Relaxed point defects in WMo3V4O22 (P1)

Each is one defect in a periodic cell, named by the atoms that it adds and removes. Nearby atoms may have rearranged, and its site needn't be the most stable one. Unless it was free, the lattice is the bulk crystal's, which may come from another functional.

One interstitial Cu atom (CuMo6O44V8W2, net moment 1 μB), relaxed in r2SCAN with the lattice free:
61
Lattice="0.4397 5.4098 6.6253 -0.4766 5.3649 -6.5856 -13.0573 -5.3924 -13.3583" pbc="T T T"
O -11.486 2.556 -15.729
O -11.751 -0.118 -15.507
W -12.153 1.576 -14.363
O -8.379 2.412 -13.687
O -13 -2.484 -13.51
O -10.702 1.318 -13.406
O -12.927 2.875 -13.438
V -9.024 1.539 -12.266
O -7.434 1.355 -11.47
O -9.667 2.765 -11.419
O -12.13 -1.327 -11.181
O -9.854 0.124 -11.205
O -12.096 4.029 -11.152
O -9.881 5.554 -11.199
Mo -10.688 -1.102 -10.234
Mo -10.648 4.326 -10.204
O -8.729 -1.395 -9.318
O -8.843 4.087 -9.237
O -11.093 2.574 -9.139
O -11.273 -0.122 -8.906
O -6.042 4.115 -8.444
V -7.704 -1.401 -7.898
W -12.003 1.628 -7.943
V -7.763 3.981 -7.944
V -4.511 4.231 -7.593
O -7.962 2.423 -7.203
O -8.133 -0.181 -6.874
O -10.357 1.327 -6.865
O -8.054 5.145 -6.841
O -4.961 2.514 -6.507
O -2.748 4.016 -6.478
O -5.182 -0.212 -6.212
O -5.096 5.122 -6.172
V -8.932 1.508 -5.987
V -5.338 1.292 -5.457
Mo -1.323 4.284 -5.533
V -5.291 6.672 -5.35
O -6.966 1.417 -4.904
O -9.31 2.774 -4.945
O -1.767 2.527 -4.423
O -1.933 5.235 -4.188
O -4.199 1.317 -4.082
O -4.216 6.724 -4.057
Cu -7.558 2.737 -3.793
Mo -2.584 1.597 -3.196
Mo -2.402 7.013 -3.057
O -0.936 1.336 -2.139
O -3.202 2.845 -2.145
O -0.919 6.774 -2.125
O -3.168 8.268 -2.111
O -3.319 5.495 -1.879
O -3.322 0.082 -1.849
O -5.643 4.097 -1.798
V -3.945 4.261 -0.996
O -0.049 0.193 0.121
O -2.358 4.093 0.145
O -0.105 5.583 0.141
O -4.511 2.511 0.175
Mo -0.91 4.31 1.081
O -1.292 2.569 2.157
O -1.51 5.249 2.447
